Relaxed structures: amorphous Si30Ga25Zn25W20 oxide

A learned potential made each cell by melting and quenching, and DFT then relaxed it at 0 K.

A cell of the glass, with its volume free (Ga8O64Si11W7Zn9), relaxed in r2SCAN+rVV10:
99
Lattice="11.1414 0 0 0 11.1414 0 0 0 11.1414" pbc="T T T"
Zn 7.415 9.614 0.24
O 0.708 0.047 0.376
O 0.444 3.011 0.393
W 3.731 3.194 0.514
O 4.708 4.688 0.472
O 6.257 7.37 0.503
O 3.34 9.203 0.689
O 9.192 9.498 0.908
W 10.983 1.501 1.093
Zn 6.268 5.605 1.369
O 1.541 6.445 1.448
W 1.862 8.196 1.423
O 4.877 2.151 1.463
O 2.46 3.63 1.621
Ga 8.906 3.807 1.712
O 5.967 10.076 1.666
Zn 4.849 8.263 1.756
O 9.466 2.029 1.978
O 7.124 3.95 2.055
O 0.56 9.163 2.099
O 10.121 5.104 2.371
Zn 1.087 4.902 2.508
O 0.896 1.558 2.635
Ga 9.77 9.239 2.691
O 3.115 8.162 2.841
Ga 5.913 2.844 2.887
O 5.377 6.622 2.913
O 7.876 6.347 3.07
W 6.508 10.634 3.298
O 6.783 1.279 3.409
Si 9.46 6.2 3.429
O 10.143 7.626 3.423
O 7.937 9.649 3.521
O 10.233 10.725 3.649
O 2.506 5.132 3.867
O 4.77 3.66 3.981
Zn 3.439 6.812 4.135
Si 1.018 2.142 4.172
O 0.144 3.526 4.212
O 2.54 2.496 4.475
W 6.512 6.52 4.498
O 5.296 10.139 4.473
Si 3.333 3.922 4.643
O 9.661 5.491 4.87
O 1.166 9.743 5.033
Si 11.014 10.747 5.028
O 0.434 1.11 5.245
O 6.633 4.981 5.23
O 4.96 7.267 5.346
O 7.605 7.611 5.437
Si 10.514 4.281 5.486
O 2.134 7.369 5.705
O 9.492 3.138 6.05
Zn 5.155 9.026 6.084
O 3.287 4.453 6.176
Si 1.846 8.873 6.193
O 10.14 10.332 6.347
O 0.415 4.816 6.56
Ga 1.996 5.698 6.61
O 3.254 9.663 6.673
O 6.686 9.239 7.217
Ga 7.796 7.711 7.348
O 8.125 5.859 7.446
Si 8.842 2.874 7.489
O 0.853 8.889 7.521
O 7.257 3.209 7.631
O 2.557 1.021 7.714
Si 10.443 9.447 7.667
Si 3.427 10.824 7.927
O 4.977 0.114 8.002
O 9.119 1.375 8.01
O 5.154 5.054 8.036
O 9.397 8.31 7.97
O 2.403 6.379 8.268
W 6.905 4.921 8.399
O 9.496 3.961 8.514
Ga 6.377 10.322 8.641
O 6.648 7.056 8.917
Ga 2.389 2.243 9.032
O 0.657 2.757 9.037
O 10.383 10.438 9.028
Ga 3.737 5.482 9.131
O 2.917 9.961 9.196
Si 9.256 0.491 9.349
Zn 2.334 8.062 9.273
O 3.264 3.786 9.734
O 7.818 10.928 9.658
W 10.709 3.981 9.916
O 0.363 5.486 9.93
O 4.193 7.092 9.986
O 7.068 4.731 10.114
Si 5.729 7.635 10.118
O 5.895 9.271 10.102
O 9.76 1.283 10.646
O 3.063 1.562 10.688
O 1.138 8.388 10.753
Zn 10.77 9.552 10.921
Zn 2.745 10.804 10.963
O 9.361 4.144 11.129

A cell of the glass, with its volume free (Ga10O65Si10W7Zn9), relaxed in r2SCAN+rVV10:
101
Lattice="11.0332 0 0 0 11.0332 0 0 0 11.0332" pbc="T T T"
Si 10.686 10.65 0.114
O 8.41 2.921 0.161
O 10.204 7.773 0.331
Si 9.206 6.491 0.409
O 7.681 7.031 0.542
W 4.455 5.325 0.585
Ga 4.909 10.062 0.652
O 1.703 7.407 0.877
O 4.335 2.004 1.129
O 4.573 6.982 1.384
O 10.542 10.272 1.676
Si 8.227 2.551 1.794
O 9.515 5.776 1.821
O 8.911 1.117 1.915
O 3.747 9.322 1.89
O 6.674 2.466 2.118
O 3.973 4.48 2.099
Zn 6.429 6.994 2.082
O 5.768 11.021 2.098
Si 5.359 1.572 2.294
W 2.694 7.934 2.328
O 6.939 5.225 2.522
Si 9.746 0.078 2.817
O 8.949 3.543 2.836
Si 8.479 5.124 2.912
O 1.538 8.821 3.27
Zn 6.684 9.853 3.391
O 3.131 6.615 3.486
O 6.932 8.004 3.537
O 8.641 10.225 3.639
O 4.759 1.772 3.781
O 10.74 0.702 3.899
Ga 3.729 4.831 3.934
O 2.328 3.733 4.422
O 8.683 5.781 4.398
O 3.24 10.796 4.517
O 5.329 4.477 4.841
Ga 7.231 6.927 5.043
Zn 1.445 9.735 5.037
O 5.928 10.487 5.167
W 4.595 0.606 5.285
Ga 9.195 9.599 5.297
O 0.315 5.423 5.378
O 5.189 7.308 5.357
O 10.793 8.754 5.43
Ga 10.632 1.243 5.643
Zn 9.401 4.556 5.805
O 10.842 3.041 5.905
O 7.834 3.394 5.896
O 3.045 5.555 5.867
W 1.408 4.179 5.964
O 8.06 8.335 6.02
O 2.587 8.398 6.01
O 1.121 0.305 6.191
O 5.479 2.124 6.185
O 9.287 0.157 6.382
W 6.135 3.866 6.35
W 3.758 7.165 6.389
O 6.992 5.783 6.563
O 2.285 2.566 6.827
Zn 10.308 7.596 6.854
O 3.707 0.365 6.974
Si 2.213 1.004 7.18
Zn 6.737 8.699 7.375
O 9.807 5.83 7.489
O 4.996 4.275 7.726
O 1.443 4.738 7.788
O 4.876 8.28 7.762
O 10.048 9.276 8.042
Ga 8.037 5.795 8.218
O 3.313 6.539 8.18
O 7.357 10.381 8.193
W 9.069 10.727 8.359
O 7.572 4.033 8.484
O 9.463 1.509 8.619
Zn 3.283 4.419 8.607
O 1.707 0.67 8.685
O 7.648 7.526 8.698
Ga 11.002 5.35 8.986
Si 4.155 7.591 9.106
O 0.772 7 9.408
Zn 2.517 10.243 9.553
O 3.374 2.673 9.772
O 0.164 3.642 9.807
Zn 1.531 2.272 9.874
O 5.927 1.808 9.988
Ga 6.905 3.318 9.973
O 5.233 6.746 9.972
O 3.312 8.614 9.963
O 9.359 5.618 10.082
Ga 9.896 2.419 10.156
Ga 6.77 7.839 10.239
O 9.336 10.504 10.256
Si 4.422 1.717 10.543
O 3.072 5.193 10.545
O 3.937 0.147 10.551
O 0.799 9.567 10.572
Si 0.64 7.896 10.719
O 6.324 9.418 10.875
O 0.117 1.183 10.957
O 5.886 4.431 11.028

A cell of the glass, with its volume free (Ga8O64Si11W7Zn9), relaxed in r2SCAN+rVV10:
99
Lattice="10.996 0 0 0 10.996 0 0 0 10.996" pbc="T T T"
Ga 5.39 8.971 0.114
O 8.308 3.241 0.179
Zn 2.909 3.56 0.165
O 6.665 10.298 0.176
O 2.253 1.753 0.312
Ga 0.046 5.04 0.386
O 6.446 7.544 0.536
O 10.229 0.81 0.684
O 6.471 4.957 0.691
Si 6.445 0.778 0.779
O 1.854 10.138 1.016
O 10.745 3.411 1.1
W 9.318 2.264 1.329
W 2.463 8.132 1.306
O 10.735 6.509 1.355
O 4.142 8.634 1.492
O 5.09 0.982 1.56
O 7.756 1.197 1.601
Si 6.665 6.349 1.567
O 2.753 6.352 1.571
O 3.638 3.646 1.948
O 8.176 6.351 2.149
Zn 0.455 10.881 2.144
Si 9.729 6.394 2.633
O 9.788 10.03 2.583
Ga 4.513 2.201 2.743
Ga 3.889 5.311 2.652
O 5.545 6.245 2.765
O 1.654 8.493 2.939
O 9.227 2.625 3.14
O 0.942 1.304 3.391
O 10.116 5.044 3.432
O 9.996 7.616 3.62
O 3.62 0.882 3.705
O 5.713 3.16 3.666
Si 9.609 9.154 3.884
Si 9.353 3.872 4.237
O 3.373 5.681 4.335
O 7.861 4.429 4.541
O 3.93 8.622 4.497
Si 2.295 8.686 4.452
W 2.104 1.317 4.739
Zn 4.962 6.833 4.794
O 8.165 8.965 4.762
Zn 4.571 10.41 4.841
O 1.94 10.231 4.863
O 2.503 3.059 4.958
Si 6.437 3.775 4.959
O 6.247 0.117 5.132
O 10.346 9.751 5.237
O 1.521 7.605 5.327
O 10.126 3.381 5.516
Ga 3.578 4.447 5.737
O 5.462 4.864 5.652
O 6.774 2.618 6.043
O 3.545 0.72 6.212
Si 6.684 1.052 6.315
O 0.961 1.209 6.28
O 5.71 7.491 6.472
W 8.872 9.134 6.499
Zn 0.899 10.204 6.61
O 8.182 0.594 6.809
Ga 0.006 2.699 6.915
O 9.531 7.597 6.945
Ga 1.963 7.107 6.992
O 3.073 5.652 7.084
O 4.03 3.104 7.274
Si 4.058 1.496 7.528
O 7.409 9.215 7.552
O 10.065 10.242 7.628
O 5.667 0.91 7.686
O 1.82 8.864 7.7
O 0.955 3.97 7.784
Si 9.222 0.614 8.086
W 6.093 7.449 8.207
O 10.04 1.945 8.252
Zn 4.087 4.669 8.446
O 0.8 6.595 8.372
O 7.647 6.73 8.648
O 6.998 4.08 8.845
O 3.219 1.105 8.859
Si 0.693 5.051 8.906
O 4.969 6.303 8.948
Zn 6.588 10.642 9.042
Zn 9.467 6.944 9.075
O 5.547 8.925 9.193
Ga 0.875 8.667 9.268
O 8.444 0.189 9.431
O 1.002 10.589 9.599
O 10.213 5.184 9.675
O 10.165 8.518 9.948
O 4.6 3.757 10.13
O 1.611 4.763 10.283
W 2.496 0.231 10.429
O 6.351 1.757 10.433
W 6.445 3.633 10.386
O 2.015 7.957 10.566
O 3.997 10.285 10.566
Zn 9.648 10.213 10.656

A cell of the glass, with its volume free (Ga10O67Si11W7Zn9), relaxed in r2SCAN+rVV10:
104
Lattice="11.4615 0 0 0 11.4615 0 0 0 11.4615" pbc="T T T"
O 0.059 8.448 0.091
O 5.518 6.178 0.242
Ga 5.656 8.079 0.306
Ga 1.883 3.038 0.445
O 6.455 3.156 0.361
O 7.273 8.902 0.369
O 0.273 1.852 0.487
O 10.704 4.844 0.476
Zn 7.04 5.037 0.476
O 3.649 4.249 0.617
O 2.638 9.074 0.719
Zn 9.353 3.556 0.966
Zn 8.215 10.583 0.969
Zn 0.663 9.627 1.323
O 10.162 10.883 1.48
O 2.846 2.056 1.767
W 10.949 1.02 1.876
O 1.452 4.173 1.932
O 5.004 8.542 1.919
O 8.184 4.807 2.006
Ga 0.099 5.512 1.958
Si 3.647 9.335 2.045
O 1.271 11.336 1.977
O 3.829 10.942 2.128
O 9.481 2.014 2.173
Si 2.693 0.586 2.513
O 0.945 7.028 2.483
W 3.256 4.167 2.652
O 4.98 3.522 2.751
O 3.328 5.988 2.82
O 7.383 10.543 2.776
O 10.424 5.013 3.284
O 2.784 8.685 3.26
Si 2.241 7.162 3.439
O 0.135 1.564 3.515
O 6.839 1.823 3.525
W 8.666 4.956 3.848
Si 5.951 3.143 4.016
W 7.355 0.17 4.146
O 2.766 0.833 4.086
O 6.803 4.474 4.209
O 2.855 3.76 4.302
O 9.023 0.373 4.619
Zn 10 2.078 4.672
O 8.573 6.518 4.652
O 0.618 10.558 4.859
Ga 1.203 0.792 5.037
O 9.061 3.632 5.012
O 2.157 6.826 4.983
O 5.199 2.572 5.286
O 11.057 8.162 5.444
O 6.486 10.942 5.552
O 0.597 4.24 5.774
Si 0.265 9.496 6.007
O 11.205 1.635 6.084
Ga 1.915 5.449 6.102
Zn 9.693 7.209 6.142
Ga 3.708 2.949 6.199
O 2.068 2.09 6.399
Si 0.608 2.893 6.65
O 3.585 4.733 6.696
O 10.562 10.292 6.947
O 6.882 8.434 6.962
O 1.558 9.306 6.959
Ga 6.604 10.186 7.291
O 1.518 6.201 7.744
O 8.842 6.709 7.699
Ga 2.313 7.897 7.723
O 4.357 2.224 7.842
O 4.054 7.538 7.759
Ga 4.487 5.813 7.949
O 6.392 5.858 7.857
Si 7.341 7.233 7.938
O 8.204 10.883 8.012
O 0.244 3.212 8.178
O 5.128 10.896 8.15
W 9.882 10.467 8.633
Zn 7.202 4.379 8.79
W 4.212 0.828 8.915
O 10.881 8.844 8.928
O 7.036 2.495 8.973
Zn 1.061 4.849 9.09
O 10.772 0.387 9.265
O 2.47 0.575 9.254
Zn 0.815 1.75 9.393
O 7.264 7.851 9.47
O 4.401 4.963 9.591
O 1.851 8.326 9.675
O 11.389 6.391 9.814
Si 0.213 7.997 10.055
O 1.702 3.362 10.183
O 9.02 9.811 10.25
O 8.227 4.925 10.321
O 5.01 1.312 10.394
O 4.494 8.617 10.447
Ga 9.807 5.786 10.605
Si 8.252 8.42 10.625
W 7.209 1.977 10.727
Si 3.014 8.173 10.846
O 8.942 2.328 10.987
Si 4.139 5.442 11.095
O 2.962 6.585 11.206
O 7.204 0.28 11.32
O 9.183 7.328 11.278

A cell of the glass, with its volume free (Ga8O65Si10W8Zn9), relaxed in r2SCAN+rVV10:
100
Lattice="11.3018 0 0 0 11.3018 0 0 0 11.3018" pbc="T T T"
O 6.408 8.353 0.037
Ga 4.112 2.552 0.291
O 0.449 7.321 0.282
Si 7.77 7.535 0.288
O 11.268 4.634 0.482
O 2.418 2.277 0.72
O 9.146 8.341 0.672
O 2.433 5.596 0.76
O 4.931 5.884 0.914
Ga 8.003 0.356 0.954
W 10.136 3.174 0.981
Si 0.835 5.905 0.961
O 11.177 1.782 1.111
W 6.384 4.844 1.084
Zn 0.962 9.059 1.06
O 1.514 10.858 1.065
O 8.436 2.176 1.276
O 7.558 6.349 1.336
O 5.425 3.221 1.511
O 9.439 10.708 1.664
Ga 2.132 1.023 1.996
O 6.675 0.533 2.224
O 4 0.758 2.355
Ga 6.929 2.433 2.546
O 0.644 6.063 2.562
O 10.034 3.801 2.659
O 7.329 4.286 2.656
O 7.577 8.866 2.662
W 9.296 9.209 2.712
O 11.263 8.657 2.789
O 9.488 7.134 3.302
O 5.027 9.735 3.336
Si 11.123 7.127 3.44
W 5.201 0.197 3.574
O 1.417 1.566 3.648
Zn 11.048 2.593 3.947
Zn 8.342 5.566 3.863
Zn 6.235 8.54 4.143
O 6.145 1.979 4.155
O 9.331 10.057 4.28
O 9.366 1.46 4.376
O 6.923 6.803 4.528
O 6.887 10.717 4.821
O 0.246 6.793 4.942
O 4.078 0.416 4.954
Ga 2.587 1.557 5.104
O 0.057 4.07 5.152
O 2.468 5.413 5.213
W 8.425 0.277 5.339
O 3.565 3.031 5.267
O 8.276 4.264 5.29
O 1.632 9.564 5.303
O 5.185 5.014 5.395
Zn 6.592 3.359 5.496
Si 0.877 5.409 5.581
Si 6.073 6.37 5.848
Si 3.654 4.502 5.857
O 5.116 7.702 5.983
O 7.472 1.536 6.426
Zn 9.717 3.887 6.378
O 1.77 0.766 6.536
O 9.294 10.953 6.723
W 2.003 10.261 6.833
O 0.625 5.543 7.158
O 6.882 5.999 7.164
O 3.806 10.23 7.252
Ga 4.329 8.476 7.43
O 3.603 4.604 7.459
O 2.51 8.126 7.578
O 10.314 2.969 7.838
O 6.027 3.074 7.768
Si 6.904 1.716 7.963
Ga 1.332 6.87 8.116
O 0.701 10.031 8.064
Zn 10.311 10.841 8.316
O 6.089 0.42 8.475
Ga 4.88 4.174 8.671
Zn 6.876 6.781 8.83
O 5.61 8.409 8.811
O 8.163 1.881 8.933
O 11.063 7.401 8.977
O 9.163 9.364 9.048
Si 9.711 2.329 9.148
O 5.14 5.899 9.437
O 2.288 6.072 9.499
O 10.543 0.963 9.595
Si 5.875 0.224 10.096
O 8.344 7.056 10.114
W 10.073 8.328 10.121
O 3.951 4.013 10.349
Si 5.18 8.752 10.354
O 4.824 10.312 10.433
O 9.638 3.275 10.472
O 5.273 1.602 10.605
W 3.616 5.942 10.649
O 7.314 11.102 10.72
O 6.966 4.379 10.834
O 3.893 7.824 10.756
O 11.091 9.667 10.757
Zn 0.331 0.318 11.046
